Relaxed structures: Fm-3m La(100) on Pm-3m KMgF3(100)

9 cells of La(100) on 8 of KMgF3(100), with [01-1] along [011]; the film is strained by +0.2% and +0.2% in the plane and −0.2% along its normal. The learned potential PET-MAD placed the film on the substrate, for up to three pairs of terminations. DFT then relaxed up to 6 Å on each side of the interface, with the rest of the substrate held and the rest of the film rigid, and the same atoms of each slab alone.

The interface (F120K40La45Mg40), relaxed in r2SCAN+rVV10:
245
Lattice="7.9 7.9 0 -7.9 7.9 0 0 0 44.8" pbc="T T F"
F 1.971 1.975 7.161
K -0.001 3.949 7.237
K 3.949 3.949 7.237
F -1.979 5.925 7.161
F 1.971 5.925 7.161
F 5.921 5.925 7.161
K -3.951 7.899 7.237
K -0.001 7.899 7.237
K 3.949 7.899 7.237
K 7.899 7.899 7.237
F -1.979 9.875 7.161
F 1.971 9.875 7.161
F 5.921 9.875 7.161
K -0.001 11.849 7.237
K 3.949 11.849 7.237
F 1.971 13.825 7.161
Mg 1.972 1.975 9.141
Mg -1.978 5.925 9.141
Mg 1.972 5.925 9.141
Mg 5.922 5.925 9.141
Mg -1.978 9.875 9.141
Mg 1.972 9.875 9.141
Mg 5.922 9.875 9.141
Mg 1.972 13.825 9.141
F -0.002 1.975 9.156
F -1.976 3.95 9.157
F 1.974 3.95 9.157
F -3.952 5.925 9.156
F -0.002 5.925 9.156
F 3.948 5.925 9.156
F -5.926 7.9 9.157
F -1.976 7.9 9.157
F 1.974 7.9 9.157
F 5.924 7.9 9.157
F -3.952 9.875 9.156
F -0.002 9.875 9.156
F 3.948 9.875 9.156
F -1.976 11.85 9.157
F 1.974 11.85 9.157
F -0.002 13.825 9.156
F 1.973 1.975 11.133
K -0.003 3.946 11.145
K 3.947 3.946 11.145
F -1.977 5.925 11.133
F 1.973 5.925 11.133
F 5.923 5.925 11.133
K -3.953 7.896 11.145
K -0.003 7.896 11.145
K 3.947 7.896 11.145
K 7.897 7.896 11.145
F -1.977 9.875 11.133
F 1.973 9.875 11.133
F 5.923 9.875 11.133
K -0.003 11.846 11.145
K 3.947 11.846 11.145
F 1.973 13.825 11.133
Mg -1.975 1.975 13.119
F 0 1.975 13.119
Mg 1.975 1.975 13.119
F -1.975 3.95 13.119
F 1.975 3.95 13.119
Mg -5.925 5.925 13.119
F -3.95 5.925 13.119
Mg -1.975 5.925 13.119
F 0 5.925 13.119
Mg 1.975 5.925 13.119
F 3.95 5.925 13.119
Mg 5.925 5.925 13.119
F -5.925 7.9 13.119
F -1.975 7.9 13.119
F 1.975 7.9 13.119
F 5.925 7.9 13.119
F -3.95 9.875 13.119
Mg -1.975 9.875 13.119
F 0 9.875 13.119
Mg 1.975 9.875 13.119
F 3.95 9.875 13.119
F -1.975 11.85 13.119
F 1.975 11.85 13.119
F 0 13.825 13.119
K 0 0 15.094
F -1.975 1.975 15.094
F 1.975 1.975 15.094
K -3.95 3.95 15.094
K 0 3.95 15.094
K 3.95 3.95 15.094
F -5.925 5.925 15.094
F -1.975 5.925 15.094
F 1.975 5.925 15.094
F 5.925 5.925 15.094
K -3.95 7.9 15.094
K 0 7.9 15.094
K 3.95 7.9 15.094
F -1.975 9.875 15.094
F 1.975 9.875 15.094
K 0 11.85 15.094
Mg -1.975 1.975 17.069
F 0 1.975 17.069
Mg 1.975 1.975 17.069
F -1.975 3.95 17.069
F 1.975 3.95 17.069
Mg -5.925 5.925 17.069
F -3.95 5.925 17.069
Mg -1.975 5.925 17.069
F 0 5.925 17.069
Mg 1.975 5.925 17.069
F 3.95 5.925 17.069
Mg 5.925 5.925 17.069
F -5.925 7.9 17.069
F -1.975 7.9 17.069
F 1.975 7.9 17.069
F 5.925 7.9 17.069
F -3.95 9.875 17.069
Mg -1.975 9.875 17.069
F 0 9.875 17.069
Mg 1.975 9.875 17.069
F 3.95 9.875 17.069
F -1.975 11.85 17.069
F 1.975 11.85 17.069
F 0 13.825 17.069
K 0 0 19.044
F -1.975 1.975 19.044
F 1.975 1.975 19.044
K -3.95 3.95 19.044
K 0 3.95 19.044
K 3.95 3.95 19.044
F -5.925 5.925 19.044
F -1.975 5.925 19.044
F 1.975 5.925 19.044
F 5.925 5.925 19.044
K -3.95 7.9 19.044
K 0 7.9 19.044
K 3.95 7.9 19.044
F -1.975 9.875 19.044
F 1.975 9.875 19.044
K 0 11.85 19.044
F -0.003 1.975 21.041
Mg 1.969 1.974 21.02
F -1.975 3.947 21.04
F 1.974 3.95 21.026
Mg -5.925 5.925 21.03
F -3.95 5.924 21.026
Mg -1.975 5.919 21.02
F 0 5.924 21.026
Mg 1.975 5.925 21.03
F 3.95 5.925 21.025
Mg 5.925 5.93 21.019
F -5.925 7.9 21.025
F -1.975 7.9 21.022
F 1.975 7.9 21.026
F 5.925 7.902 21.041
F -3.949 9.875 21.022
Mg -1.975 9.875 21.038
F -0.001 9.875 21.022
Mg 1.981 9.875 21.02
F 3.953 9.875 21.04
F -1.975 11.849 21.021
F 1.976 11.85 21.026
F 0 13.825 21.026
Mg -1.975 1.975 21.058
F -5.925 5.925 23.012
F -1.974 5.935 22.992
F 1.975 5.925 23.012
K -3.937 7.913 22.97
K -0.013 7.912 22.97
F -5.912 9.873 22.992
F -1.975 9.875 23.044
F 1.962 9.876 22.991
K -3.937 11.836 22.97
K -0.014 11.836 22.97
F -1.977 13.81 22.991
F -1.975 1.976 23.064
K -3.941 3.942 23.057
K -0.007 3.94 23.057
K 3.957 7.908 23.056
K 7.891 7.907 23.056
Mg -1.974 5.934 24.947
Mg -5.915 9.873 24.947
Mg 1.964 9.876 24.947
Mg -1.976 13.813 24.946
F 0.046 1.965 24.998
F 2.092 3.945 24.968
F -1.968 3.995 25.004
F 3.953 5.8 24.971
Mg -5.926 5.925 24.985
Mg 1.976 5.925 24.986
F -3.946 6.042 24.97
F -0.003 6.047 24.972
F -5.801 7.903 24.972
F -1.98 7.903 25.012
F 1.857 7.904 24.967
F 5.918 7.852 24.996
F -3.947 9.883 25.013
F -0.003 9.867 25.012
F 3.904 9.88 25
F -1.97 11.846 25.013
F 1.852 11.847 24.972
F -0.005 13.707 24.967
Mg -1.975 9.875 25.115
Mg 5.925 9.871 25.127
La 3.808 4.061 27.164
La -4.068 7.753 27.167
La 0.137 7.785 27.161
La 0.121 11.99 27.17
La 0.333 1.922 27.868
La -1.929 4.275 27.862
La 5.89 7.557 27.871
La 3.616 9.903 27.866
La -1.976 9.877 29.234
La 0.852 4.738 29.901
La -4.74 4.788 29.906
La 3.097 7.099 29.897
La 0.8 14.934 29.9
La -1.939 6.812 30.04
La -5.041 9.842 30.042
La 1.09 9.905 30.042
La -2.006 12.942 30.046
La 5.929 9.855 30.524
La 0.66 1.966 32.691
La -1.973 4.6 32.691
La 3.293 4.6 32.691
La -4.607 7.233 32.691
La 0.66 7.233 32.691
La 5.927 7.233 32.691
La -1.973 9.867 32.691
La 3.293 9.867 32.691
La 0.66 12.5 32.691
La 0.655 4.588 35.4
La -1.978 7.222 35.4
La 3.288 7.222 35.4
La -4.612 9.855 35.4
La 0.655 9.855 35.4
La 5.922 9.855 35.4
La -1.978 12.489 35.4
La 3.288 12.489 35.4
La 0.655 15.122 35.4
La 0.649 1.951 37.743
La -1.985 4.584 37.743
La 3.282 4.584 37.743
La -4.618 7.218 37.743
La 0.649 7.218 37.743
La 5.915 7.218 37.743
La -1.985 9.851 37.743
La 3.282 9.851 37.743
La 0.649 12.484 37.743

The strained slab of Fm-3m La(100) alone (La45), relaxed in r2SCAN+rVV10:
45
Lattice="7.9 7.9 0 -7.9 7.9 0 0 0 24" pbc="T T F"
La 0.666 1.962 6.983
La -1.972 4.604 6.981
La 3.295 4.604 6.983
La -4.605 7.239 6.983
La 0.66 7.231 6.979
La 5.927 7.239 6.982
La -1.97 9.874 6.982
La 3.298 9.871 6.981
La 0.663 12.498 6.98
La 0.66 4.611 9.463
La -7.235 7.235 9.463
La -1.962 7.234 9.471
La 3.292 7.239 9.472
La -4.602 9.872 9.471
La 0.665 9.872 9.469
La 5.926 9.867 9.471
La -1.968 12.505 9.466
La 3.3 12.497 9.473
La 0.665 1.972 12.041
La -1.968 4.605 12.041
La 3.298 4.605 12.041
La -4.602 7.238 12.041
La 0.665 7.238 12.041
La 5.932 7.238 12.041
La -1.968 9.871 12.041
La 3.298 9.871 12.041
La 0.665 12.505 12.041
La 0.66 4.593 14.749
La -1.973 7.227 14.749
La 3.294 7.227 14.749
La -4.606 9.86 14.749
La 0.66 9.86 14.749
La 5.927 9.86 14.749
La -1.973 12.493 14.749
La 3.293 12.493 14.749
La 0.66 15.127 14.749
La 0.654 1.956 17.093
La -1.98 4.589 17.093
La 3.287 4.589 17.093
La -4.613 7.223 17.093
La 0.654 7.223 17.093
La 5.92 7.223 17.093
La -1.98 9.856 17.093
La 3.287 9.856 17.093
La 0.654 12.489 17.093

The interface (F120K40La45Mg40), relaxed in r2SCAN+rVV10:
245
Lattice="7.9 7.9 0 -7.9 7.9 0 0 0 44.8" pbc="T T F"
F -0.003 1.976 6.989
F -1.984 3.95 6.989
F 1.966 3.95 6.989
F -3.953 5.926 6.989
F -0.003 5.926 6.989
F 3.947 5.926 6.989
F -5.934 7.899 6.989
F -1.984 7.899 6.989
F 1.966 7.899 6.989
F 5.916 7.899 6.989
F -3.953 9.876 6.989
F -0.003 9.876 6.989
F 3.947 9.876 6.989
F -1.984 11.85 6.989
F 1.966 11.85 6.989
F -0.003 13.826 6.989
Mg 1.971 1.976 7.098
Mg -1.979 5.926 7.098
Mg 1.971 5.926 7.098
Mg 5.921 5.926 7.098
Mg -1.979 9.876 7.098
Mg 1.971 9.876 7.098
Mg 5.921 9.876 7.098
Mg 1.971 13.826 7.098
F -1.976 1.975 9.037
F 1.974 1.975 9.037
K -0.003 3.949 8.983
K 3.947 3.949 8.983
F -5.926 5.925 9.037
F -1.976 5.925 9.037
F 1.974 5.925 9.037
F 5.924 5.925 9.037
K -3.953 7.899 8.983
K -0.003 7.899 8.983
K 3.947 7.899 8.983
K 7.897 7.899 8.983
F -1.976 9.875 9.037
F 1.974 9.875 9.037
K -0.003 11.849 8.983
K 3.947 11.849 8.983
Mg -1.974 1.976 11.018
F -0.002 1.975 11.01
Mg 1.976 1.976 11.018
F -1.979 3.951 11.011
F 1.971 3.95 11.011
Mg -5.924 5.926 11.018
F -3.952 5.925 11.01
Mg -1.974 5.926 11.018
F -0.002 5.925 11.01
Mg 1.976 5.926 11.018
F 3.948 5.925 11.01
Mg 5.926 5.926 11.018
F -5.929 7.901 11.011
F -1.979 7.901 11.011
F 1.971 7.901 11.011
F 5.921 7.901 11.011
F -3.952 9.875 11.01
Mg -1.974 9.876 11.018
F -0.002 9.874 11.01
Mg 1.976 9.876 11.018
F 3.948 9.874 11.01
F -1.979 11.851 11.011
F 1.971 11.851 11.011
F -0.002 13.825 11.01
K 0 0 12.999
F -1.975 1.975 12.999
F 1.975 1.975 12.999
K -3.95 3.95 12.999
K 0 3.95 12.999
K 3.95 3.95 12.999
F -5.925 5.925 12.999
F -1.975 5.925 12.999
F 1.975 5.925 12.999
F 5.925 5.925 12.999
K -3.95 7.9 12.999
K 0 7.9 12.999
K 3.95 7.9 12.999
F -1.975 9.875 12.999
F 1.975 9.875 12.999
K 0 11.85 12.999
Mg -1.975 1.975 14.974
F 0 1.975 14.974
Mg 1.975 1.975 14.974
F -1.975 3.95 14.974
F 1.975 3.95 14.974
Mg -5.925 5.925 14.974
F -3.95 5.925 14.974
Mg -1.975 5.925 14.974
F 0 5.925 14.974
Mg 1.975 5.925 14.974
F 3.95 5.925 14.974
Mg 5.925 5.925 14.974
F -5.925 7.9 14.974
F -1.975 7.9 14.974
F 1.975 7.9 14.974
F 5.925 7.9 14.974
F -3.95 9.875 14.974
Mg -1.975 9.875 14.974
F 0 9.875 14.974
Mg 1.975 9.875 14.974
F 3.95 9.875 14.974
F -1.975 11.85 14.974
F 1.975 11.85 14.974
F 0 13.825 14.974
K 0 0 16.949
F -1.975 1.975 16.949
F 1.975 1.975 16.949
K -3.95 3.95 16.949
K 0 3.95 16.949
K 3.95 3.95 16.949
F -5.925 5.925 16.949
F -1.975 5.925 16.949
F 1.975 5.925 16.949
F 5.925 5.925 16.949
K -3.95 7.9 16.949
K 0 7.9 16.949
K 3.95 7.9 16.949
F -1.975 9.875 16.949
F 1.975 9.875 16.949
K 0 11.85 16.949
Mg -1.975 1.975 18.924
F 0 1.975 18.924
Mg 1.975 1.975 18.924
F -1.975 3.95 18.924
F 1.975 3.95 18.924
Mg -5.925 5.925 18.924
F -3.95 5.925 18.924
Mg -1.975 5.925 18.924
F 0 5.925 18.924
Mg 1.975 5.925 18.924
F 3.95 5.925 18.924
Mg 5.925 5.925 18.924
F -5.925 7.9 18.924
F -1.975 7.9 18.924
F 1.975 7.9 18.924
F 5.925 7.9 18.924
F -3.95 9.875 18.924
Mg -1.975 9.875 18.924
F 0 9.875 18.924
Mg 1.975 9.875 18.924
F 3.95 9.875 18.924
F -1.975 11.85 18.924
F 1.975 11.85 18.924
F 0 13.825 18.924
K -3.948 3.95 20.916
K -0.011 3.955 20.89
K 3.957 3.956 20.893
F -1.984 5.919 20.921
F 5.917 5.931 20.921
F 1.986 5.951 20.911
K -3.943 7.894 20.893
K 0.003 7.899 20.897
K 3.952 7.899 20.916
K 7.889 7.895 20.89
F -5.923 9.875 20.876
F -1.958 9.875 20.906
F 1.992 9.875 20.932
F 5.886 9.875 20.923
K 0.003 11.851 20.897
F 1.986 13.799 20.911
F -0.018 1.975 22.799
Mg 1.975 1.975 22.833
F 1.977 3.953 22.805
F -5.923 7.897 22.805
F -3.941 9.875 22.83
F -1.985 3.954 22.921
Mg -5.917 5.939 22.906
F -3.948 5.936 22.927
Mg -1.978 5.932 22.925
F 0.002 5.921 22.869
Mg 1.983 5.911 22.906
F 3.952 5.914 22.927
F -1.976 7.905 22.882
F 1.994 7.893 22.921
F 5.915 7.896 22.922
Mg -1.982 9.875 22.9
F 0.002 9.875 22.877
Mg 1.984 9.875 22.935
Mg 5.918 9.875 22.93
F -1.976 11.844 22.881
F 1.994 11.857 22.92
Mg -1.978 13.818 22.925
F 0.002 13.829 22.868
F 3.951 9.875 22.969
K 0.039 0.077 24.726
F 1.951 1.975 24.749
K 0.04 3.873 24.723
K 0.024 7.889 24.695
K 0.023 11.86 24.692
K -4.023 7.989 24.822
K -4.023 11.761 24.823
K -3.938 3.971 24.882
F 1.933 5.804 24.919
F -5.966 6.045 24.92
F -1.924 5.989 24.93
K 3.964 7.878 24.883
F -2.021 9.875 24.922
F -1.923 13.759 24.929
F -1.855 1.976 24.963
F 1.882 9.876 24.956
La -1.681 6.279 27.519
La -1.678 13.458 27.518
La 1.737 5.514 27.565
La -6.162 6.331 27.562
La -1.901 9.874 27.596
La 1.505 9.88 27.593
La -1.552 1.984 27.69
La -3.941 4.277 28.926
La 3.961 7.573 28.909
La 1.961 1.976 29.692
La 0.841 7.449 30.241
La 0.835 12.299 30.246
La -0.766 4.394 30.327
La 4.017 4.611 30.263
La -3.891 7.243 30.257
La 7.133 7.454 30.323
La -1.553 9.872 30.558
La 3.921 9.861 30.912
La -1.283 1.97 33.083
La -3.917 4.603 33.083
La 1.35 4.603 33.083
La -6.55 7.236 33.083
La -1.283 7.236 33.083
La 3.983 7.236 33.083
La -3.917 9.87 33.083
La 1.35 9.87 33.083
La -1.283 12.503 33.083
La 1.345 1.958 35.792
La -1.288 4.591 35.792
La 3.979 4.592 35.792
La -3.921 7.225 35.792
La 1.345 7.225 35.792
La 6.612 7.225 35.792
La -1.288 9.858 35.792
La 3.979 9.858 35.792
La 1.345 12.492 35.792
La -1.294 1.954 38.135
La -3.928 4.587 38.135
La 1.339 4.587 38.135
La -6.561 7.221 38.135
La -1.294 7.221 38.135
La 3.972 7.221 38.135
La -3.928 9.854 38.135
La 1.339 9.854 38.135
La -1.294 12.487 38.135
